Relaxed structures from a DFT study of Al(iPr-amd)(C2H5)2 adsorbed on Al-terminated θ-CuAl2(001)

They can include metastable forms and reference structures, such as a clean host or a free molecule. Learned potentials proposed many of the starting structures, and made any amorphous part.

A slab (Al81C12Cu30H27N2), relaxed in rev-vdW-DF2 with the first 60 atoms held:
152
Lattice="13.5152 0 0 0 13.5152 0 0 0 27.5" pbc="T T F"
Al 2.275 0.068 6
Al 5.474 0.428 6
Al 13.447 2.275 6
Al 3.131 2.635 6
Al 7.681 2.771 6
Al 10.88 3.131 6
Al 5.338 4.978 6
Al 8.537 5.338 6
Al 13.087 5.474 6
Al 2.771 5.834 6
Al 10.744 7.681 6
Al 0.428 8.041 6
Al 4.978 8.177 6
Al 8.177 8.537 6
Al 2.635 10.384 6
Al 5.834 10.744 6
Al 10.384 10.88 6
Al 0.068 11.24 6
Al 8.041 13.087 6
Al 11.24 13.447 6
Cu 0 0 7.218
Cu 9.461 1.352 7.218
Cu 5.406 2.703 7.218
Cu 1.352 4.055 7.218
Cu 10.812 5.406 7.218
Cu 6.758 6.758 7.218
Cu 2.703 8.109 7.218
Cu 12.164 9.461 7.218
Cu 8.109 10.812 7.218
Cu 4.055 12.164 7.218
Al 3.987 0.924 8.435
Al 7.186 1.284 8.435
Al 11.736 1.419 8.435
Al 1.419 1.779 8.435
Al 9.393 3.627 8.435
Al 12.591 3.987 8.435
Al 3.627 4.122 8.435
Al 6.826 4.482 8.435
Al 1.284 6.33 8.435
Al 4.482 6.69 8.435
Al 9.033 6.826 8.435
Al 12.232 7.186 8.435
Al 6.69 9.033 8.435
Al 9.889 9.393 8.435
Al 0.924 9.529 8.435
Al 4.122 9.889 8.435
Al 12.096 11.736 8.435
Al 1.779 12.096 8.435
Al 6.33 12.232 8.435
Al 9.529 12.591 8.435
Cu 0 0 9.653
Cu 9.461 1.352 9.653
Cu 5.406 2.703 9.653
Cu 1.352 4.055 9.653
Cu 10.812 5.406 9.653
Cu 6.758 6.758 9.653
Cu 2.703 8.109 9.653
Cu 12.164 9.461 9.653
Cu 8.109 10.812 9.653
Cu 4.055 12.164 9.653
Al 2.273 0.092 10.8
Al 5.49 0.422 10.786
Al 13.403 2.271 10.772
Al 3.132 2.623 10.793
Al 7.707 2.79 10.814
Al 10.892 3.107 10.777
Al 5.321 4.984 10.819
Al 8.539 5.319 10.796
Al 13.088 5.482 10.844
Al 2.777 5.827 10.814
Al 10.729 7.682 10.794
Al 0.412 8.029 10.803
Al 4.974 8.175 10.815
Al 8.189 8.522 10.803
Al 2.592 10.387 10.8
Al 5.815 10.696 10.775
Al 10.389 10.963 10.827
Al 0.051 11.25 10.827
Al 8.04 13.091 10.775
Al 11.238 13.488 10.9
Cu 13.472 0.031 12.137
Cu 5.413 2.722 12.126
Cu 1.314 4.064 12.128
Cu 10.849 5.402 12.114
Cu 6.747 6.745 12.12
Cu 2.697 8.11 12.119
Cu 12.134 9.514 12.136
Cu 8.12 10.812 12.118
Cu 4.023 12.162 12.11
Cu 9.482 1.315 12.177
Al 7.129 1.234 13.025
Al 1.495 1.774 12.987
Al 12.494 3.71 13.005
Al 9.843 9.235 12.997
Al 1.728 12.029 13.035
Al 6.294 12.261 12.982
Al 3.964 0.938 13.088
Al 9.441 3.633 13.086
Al 3.604 4.142 13.091
Al 6.943 4.458 13.058
Al 1.222 6.361 13.087
Al 4.451 6.624 13.078
Al 9.021 6.76 13.123
Al 12.259 7.213 13.089
Al 6.633 9.029 13.062
Al 0.914 9.543 13.094
Al 4.154 9.879 13.076
Al 11.917 11.826 13.052
Al 9.095 12.699 13.382
Al 11.637 1.238 13.52
H 8.789 10.417 14.982
C 11.225 12.382 15.022
H 8.148 2.039 15.059
N 11.485 0.364 15.318
H 0.826 1.403 15.31
N 9.69 12.334 15.256
H 7.105 12.33 15.436
H 0.722 13.152 15.445
H 11.824 10.394 15.612
H 13.11 11.581 15.713
C 8.926 11.149 15.807
H 12.549 2.873 15.91
C 12.037 11.434 15.896
C 0.493 0.577 15.962
C 8.358 1.832 16.128
C 7.537 11.663 16.199
C 12.539 0.74 16.345
H 6.846 10.818 16.336
Al 9.759 0.439 16.357
H 9.446 3.722 16.39
H 7.425 1.377 16.517
H 10.325 9.71 16.739
C 12.319 2.201 16.752
C 8.601 3.173 16.84
H 7.726 3.842 16.785
H 1.111 0.627 16.873
C 9.486 10.362 17
H 11.854 11.544 16.976
H 11.289 2.412 17.074
H 7.579 12.225 17.145
H 12.362 0.111 17.231
H 8.677 9.709 17.361
H 12.987 2.457 17.588
H 9.78 11.017 17.83
H 8.838 3.032 17.907
C 10.076 0.148 18.322
H 10.745 12.811 18.539
H 10.644 1.033 18.666
H 8.091 0.835 18.986
H 8.296 12.594 19.067
C 8.82 0.038 19.206
H 9.059 0.109 20.28

A slab (Al81C12Cu30H27N2), relaxed in rev-vdW-DF2 with the first 60 atoms held:
152
Lattice="13.5152 0 0 0 13.5152 0 0 0 27.5" pbc="T T F"
Al 2.275 0.068 6
Al 5.474 0.428 6
Al 13.447 2.275 6
Al 3.131 2.635 6
Al 7.681 2.771 6
Al 10.88 3.131 6
Al 5.338 4.978 6
Al 8.537 5.338 6
Al 13.087 5.474 6
Al 2.771 5.834 6
Al 10.744 7.681 6
Al 0.428 8.041 6
Al 4.978 8.177 6
Al 8.177 8.537 6
Al 2.635 10.384 6
Al 5.834 10.744 6
Al 10.384 10.88 6
Al 0.068 11.24 6
Al 8.041 13.087 6
Al 11.24 13.447 6
Cu 0 0 7.218
Cu 9.461 1.352 7.218
Cu 5.406 2.703 7.218
Cu 1.352 4.055 7.218
Cu 10.812 5.406 7.218
Cu 6.758 6.758 7.218
Cu 2.703 8.109 7.218
Cu 12.164 9.461 7.218
Cu 8.109 10.812 7.218
Cu 4.055 12.164 7.218
Al 3.987 0.924 8.435
Al 7.186 1.284 8.435
Al 11.736 1.419 8.435
Al 1.419 1.779 8.435
Al 9.393 3.627 8.435
Al 12.591 3.987 8.435
Al 3.627 4.122 8.435
Al 6.826 4.482 8.435
Al 1.284 6.33 8.435
Al 4.482 6.69 8.435
Al 9.033 6.826 8.435
Al 12.232 7.186 8.435
Al 6.69 9.033 8.435
Al 9.889 9.393 8.435
Al 0.924 9.529 8.435
Al 4.122 9.889 8.435
Al 12.096 11.736 8.435
Al 1.779 12.096 8.435
Al 6.33 12.232 8.435
Al 9.529 12.591 8.435
Cu 0 0 9.653
Cu 9.461 1.352 9.653
Cu 5.406 2.703 9.653
Cu 1.352 4.055 9.653
Cu 10.812 5.406 9.653
Cu 6.758 6.758 9.653
Cu 2.703 8.109 9.653
Cu 12.164 9.461 9.653
Cu 8.109 10.812 9.653
Cu 4.055 12.164 9.653
Al 2.308 0.08 10.791
Al 13.443 2.273 10.84
Al 3.14 2.597 10.766
Al 7.681 2.766 10.833
Al 10.897 3.115 10.801
Al 5.321 4.975 10.811
Al 8.533 5.305 10.805
Al 13.095 5.485 10.814
Al 2.787 5.826 10.8
Al 10.732 7.68 10.807
Al 0.422 8.027 10.813
Al 4.988 8.207 10.802
Al 8.204 8.529 10.788
Al 2.607 10.404 10.801
Al 5.832 10.768 10.808
Al 10.394 10.9 10.797
Al 0.078 11.233 10.793
Al 7.966 13.097 10.794
Al 11.246 13.436 10.792
Al 5.443 0.429 10.872
Cu 0.025 0.026 12.126
Cu 9.414 1.333 12.131
Cu 5.418 2.682 12.117
Cu 1.339 4.029 12.121
Cu 10.815 5.406 12.119
Cu 6.749 6.741 12.118
Cu 2.692 8.101 12.121
Cu 12.161 9.454 12.111
Cu 8.08 10.854 12.144
Cu 4.087 12.212 12.188
Al 7.101 1.042 13.017
Al 1.692 1.7 12.98
Al 3.625 4.147 13.028
Al 6.661 9.003 13.035
Al 9.875 9.328 13.034
Al 4.136 9.844 13.033
Al 9.682 12.555 12.974
Al 11.714 1.431 13.094
Al 9.386 3.625 13.094
Al 12.557 3.913 13.077
Al 6.899 4.45 13.065
Al 1.252 6.314 13.087
Al 4.457 6.625 13.081
Al 9.034 6.85 13.087
Al 12.288 7.167 13.075
Al 0.927 9.588 13.07
Al 12.157 11.727 13.121
Al 1.764 12.062 13.065
Al 4.194 0.919 13.441
Al 6.155 11.741 13.494
C 6.516 0.458 15.011
H 4.924 3.104 15.059
H 8.585 10.586 15.206
H 2.399 12.838 15.183
N 5.102 0.995 15.297
H 3.064 11.2 15.304
N 6.291 12.462 15.312
H 8.593 0.58 15.577
H 2.67 1.899 15.567
H 7.771 2.127 15.574
H 9.168 12.223 15.586
C 7.643 1.066 15.835
C 4.803 2.361 15.875
H 6.314 9.79 15.94
C 2.876 12.119 15.893
C 8.574 11.381 15.967
C 3.332 2.36 16.315
C 7.147 11.762 16.351
Al 4.636 12.942 16.355
H 2.988 3.395 16.467
H 0.937 11.39 16.631
H 6.637 3.209 16.787
C 6.411 10.49 16.785
H 7.5 0.994 16.925
H 9.094 10.999 16.86
C 1.884 11.807 17.018
C 5.631 2.878 17.06
H 5.399 10.688 17.174
H 7.209 12.433 17.218
H 3.209 1.822 17.268
H 5.104 3.757 17.463
H 6.975 9.985 17.584
H 1.633 12.706 17.603
H 2.297 11.069 17.724
H 5.7 2.136 17.867
C 4.768 13.064 18.354
H 4.082 0.385 18.595
H 4.205 12.175 18.699
H 6.678 0.509 18.928
H 6.626 12.28 19.222
C 6.018 13.197 19.236
H 5.758 13.381 20.292

A slab (Al81C12Cu30H27N2), relaxed in rev-vdW-DF2 with the first 60 atoms held:
152
Lattice="13.5152 0 0 0 13.5152 0 0 0 27.5" pbc="T T F"
Al 2.275 0.068 6
Al 5.474 0.428 6
Al 13.447 2.275 6
Al 3.131 2.635 6
Al 7.681 2.771 6
Al 10.88 3.131 6
Al 5.338 4.978 6
Al 8.537 5.338 6
Al 13.087 5.474 6
Al 2.771 5.834 6
Al 10.744 7.681 6
Al 0.428 8.041 6
Al 4.978 8.177 6
Al 8.177 8.537 6
Al 2.635 10.384 6
Al 5.834 10.744 6
Al 10.384 10.88 6
Al 0.068 11.24 6
Al 8.041 13.087 6
Al 11.24 13.447 6
Cu 0 0 7.218
Cu 9.461 1.352 7.218
Cu 5.406 2.703 7.218
Cu 1.352 4.055 7.218
Cu 10.812 5.406 7.218
Cu 6.758 6.758 7.218
Cu 2.703 8.109 7.218
Cu 12.164 9.461 7.218
Cu 8.109 10.812 7.218
Cu 4.055 12.164 7.218
Al 3.987 0.924 8.435
Al 7.186 1.284 8.435
Al 11.736 1.419 8.435
Al 1.419 1.779 8.435
Al 9.393 3.627 8.435
Al 12.591 3.987 8.435
Al 3.627 4.122 8.435
Al 6.826 4.482 8.435
Al 1.284 6.33 8.435
Al 4.482 6.69 8.435
Al 9.033 6.826 8.435
Al 12.232 7.186 8.435
Al 6.69 9.033 8.435
Al 9.889 9.393 8.435
Al 0.924 9.529 8.435
Al 4.122 9.889 8.435
Al 12.096 11.736 8.435
Al 1.779 12.096 8.435
Al 6.33 12.232 8.435
Al 9.529 12.591 8.435
Cu 0 0 9.653
Cu 9.461 1.352 9.653
Cu 5.406 2.703 9.653
Cu 1.352 4.055 9.653
Cu 10.812 5.406 9.653
Cu 6.758 6.758 9.653
Cu 2.703 8.109 9.653
Cu 12.164 9.461 9.653
Cu 8.109 10.812 9.653
Cu 4.055 12.164 9.653
Al 5.523 0.404 10.733
Al 4.969 8.235 10.735
Al 0.118 11.244 10.739
Al 2.272 0.038 10.831
Al 13.455 2.258 10.833
Al 3.128 2.593 10.802
Al 10.906 3.107 10.81
Al 5.325 4.994 10.802
Al 8.528 5.312 10.802
Al 13.1 5.498 10.807
Al 2.792 5.843 10.815
Al 10.716 7.695 10.799
Al 0.428 8.045 10.844
Al 2.661 10.403 10.798
Al 5.814 10.779 10.843
Al 10.375 10.893 10.805
Al 8.031 13.072 10.774
Al 11.237 13.432 10.811
Al 7.687 2.754 10.86
Al 8.168 8.555 10.852
Cu 5.447 2.696 12.113
Cu 1.376 4.051 12.137
Cu 10.818 5.395 12.115
Cu 6.76 6.78 12.126
Cu 2.685 8.163 12.14
Cu 12.188 9.471 12.132
Cu 4.067 12.17 12.071
Cu 9.433 1.328 12.15
Cu 8.01 10.824 12.191
Cu 0.08 13.453 12.195
Al 6.341 9.084 12.94
Al 1.002 9.899 12.929
Al 4.052 0.92 13.022
Al 7.069 0.897 12.996
Al 3.693 4.228 13.04
Al 12.015 11.756 13.033
Al 11.754 1.417 13.084
Al 1.552 1.746 13.052
Al 9.347 3.639 13.076
Al 12.582 3.916 13.067
Al 6.865 4.493 13.088
Al 1.238 6.35 13.082
Al 4.476 6.748 13.09
Al 9.067 6.88 13.071
Al 12.261 7.173 13.081
Al 9.885 9.382 13.08
Al 9.524 12.557 13.089
Al 3.838 10.017 13.397
Al 6.007 11.975 13.589
Al 2.11 12.357 13.567
H 4.454 2.057 14.911
H 7.673 9.93 15.28
C 3.835 10.872 15.31
H 13.413 11.316 15.41
N 5.219 11.616 15.426
N 2.809 12.047 15.442
H 0.576 0.125 15.655
H 7.907 12.305 15.729
H 6.275 8.969 15.82
C 4.547 1.597 15.912
H 6.731 1.797 15.936
H 0.898 9.955 15.955
C 6.948 9.789 16.099
H 2.681 9.29 16.218
C 0.562 10.966 16.217
Al 4.251 13.149 16.239
H 4.409 9.017 16.268
C 3.643 9.795 16.372
C 6.23 11.101 16.433
H 3.681 2.031 16.455
C 5.856 2.128 16.521
H 5.882 3.23 16.536
C 1.7 11.962 16.471
C 7.302 12.174 16.642
C 1.082 13.358 16.595
H 1.825 0.621 16.824
H 6.884 13.154 16.909
H 7.518 9.464 16.984
H 13.467 10.892 17.131
H 3.671 10.157 17.413
H 5.7 10.958 17.387
H 2.161 11.703 17.438
H 0.327 13.369 17.395
H 7.983 11.868 17.45
H 6.004 1.783 17.557
C 4.309 12.959 18.245
H 5.376 13.043 18.523
H 4.027 11.942 18.576
H 3.753 1.504 18.791
H 2.44 0.337 18.997
C 3.529 0.468 19.09
H 3.767 0.388 20.163

A slab (Al81C12Cu30H27N2), relaxed in rev-vdW-DF2 with the first 60 atoms held:
152
Lattice="13.5152 0 0 0 13.5152 0 0 0 27.5" pbc="T T F"
Al 2.275 0.068 6
Al 5.474 0.428 6
Al 13.447 2.275 6
Al 3.131 2.635 6
Al 7.681 2.771 6
Al 10.88 3.131 6
Al 5.338 4.978 6
Al 8.537 5.338 6
Al 13.087 5.474 6
Al 2.771 5.834 6
Al 10.744 7.681 6
Al 0.428 8.041 6
Al 4.978 8.177 6
Al 8.177 8.537 6
Al 2.635 10.384 6
Al 5.834 10.744 6
Al 10.384 10.88 6
Al 0.068 11.24 6
Al 8.041 13.087 6
Al 11.24 13.447 6
Cu 0 0 7.218
Cu 9.461 1.352 7.218
Cu 5.406 2.703 7.218
Cu 1.352 4.055 7.218
Cu 10.812 5.406 7.218
Cu 6.758 6.758 7.218
Cu 2.703 8.109 7.218
Cu 12.164 9.461 7.218
Cu 8.109 10.812 7.218
Cu 4.055 12.164 7.218
Al 3.987 0.924 8.435
Al 7.186 1.284 8.435
Al 11.736 1.419 8.435
Al 1.419 1.779 8.435
Al 9.393 3.627 8.435
Al 12.591 3.987 8.435
Al 3.627 4.122 8.435
Al 6.826 4.482 8.435
Al 1.284 6.33 8.435
Al 4.482 6.69 8.435
Al 9.033 6.826 8.435
Al 12.232 7.186 8.435
Al 6.69 9.033 8.435
Al 9.889 9.393 8.435
Al 0.924 9.529 8.435
Al 4.122 9.889 8.435
Al 12.096 11.736 8.435
Al 1.779 12.096 8.435
Al 6.33 12.232 8.435
Al 9.529 12.591 8.435
Cu 0 0 9.653
Cu 9.461 1.352 9.653
Cu 5.406 2.703 9.653
Cu 1.352 4.055 9.653
Cu 10.812 5.406 9.653
Cu 6.758 6.758 9.653
Cu 2.703 8.109 9.653
Cu 12.164 9.461 9.653
Cu 8.109 10.812 9.653
Cu 4.055 12.164 9.653
Al 8.532 5.295 10.748
Al 2.274 0.104 10.803
Al 5.494 0.421 10.816
Al 13.389 2.319 10.762
Al 3.125 2.634 10.814
Al 7.706 2.772 10.762
Al 13.069 5.485 10.783
Al 2.789 5.829 10.827
Al 10.777 7.677 10.839
Al 0.4 8.015 10.75
Al 4.98 8.175 10.808
Al 8.228 8.512 10.784
Al 2.609 10.399 10.804
Al 5.825 10.715 10.801
Al 10.397 10.895 10.822
Al 0.063 11.24 10.821
Al 8.04 13.093 10.808
Al 10.848 3.17 10.859
Al 5.347 4.961 10.864
Al 11.23 13.466 10.852
Cu 13.491 0.023 12.131
Cu 5.436 2.714 12.149
Cu 1.327 4.095 12.124
Cu 10.805 5.428 12.07
Cu 6.76 6.694 12.118
Cu 2.687 8.098 12.126
Cu 8.115 10.796 12.124
Cu 4.05 12.169 12.122
Cu 9.484 1.439 12.186
Cu 12.168 9.377 12.193
Al 0.991 6.469 12.92
Al 7.175 1.19 13.043
Al 11.851 1.691 12.989
Al 7.251 4.291 12.993
Al 6.642 9.002 13.041
Al 0.954 9.617 13.033
Al 3.9 0.965 13.057
Al 1.403 1.823 13.082
Al 3.629 4.156 13.1
Al 4.465 6.638 13.092
Al 9.006 6.804 13.06
Al 9.851 9.292 13.051
Al 4.16 9.867 13.07
Al 12.034 11.729 13.086
Al 1.765 12.106 13.086
Al 6.337 12.23 13.084
Al 9.552 12.609 13.091
Al 12.667 4.285 13.328
Al 11.898 7.087 13.548
Al 9.856 3.775 13.629
H 7.683 6.379 14.885
H 8.963 2.022 15.132
C 12.094 4.839 15.267
N 11.745 6.346 15.42
H 0.572 8.201 15.377
N 10.707 4.152 15.505
H 11.835 9.107 15.632
H 11.361 2.155 15.731
H 0.675 4.694 15.755
H 8.35 8.662 15.799
C 8.169 6.479 15.873
H 1.056 6.62 16.029
C 9.259 2.261 16.167
H 13.264 3.263 16.17
C 13.227 4.362 16.17
C 0.436 7.503 16.22
C 10.67 2.847 16.26
Al 10.02 5.819 16.282
C 7.871 7.884 16.42
H 6.789 8.104 16.433
H 7.606 5.726 16.468
C 12.469 7.191 16.454
H 8.516 2.961 16.585
C 11.719 8.522 16.561
H 9.204 1.321 16.736
H 10.643 8.394 16.747
H 0.83 8.002 17.12
H 13.177 4.706 17.216
H 12.391 6.674 17.423
H 8.244 8.02 17.447
H 12.132 9.122 17.386
C 11.046 2.844 17.75
H 11.99 3.337 17.986
H 11.134 1.792 18.065
C 10.137 5.971 18.284
H 10.255 3.302 18.357
H 10.314 7.033 18.537
H 11.019 5.441 18.682
H 8.6 4.471 18.823
H 8.005 6.131 18.793
C 8.88 5.513 19.048
H 9.008 5.577 20.142
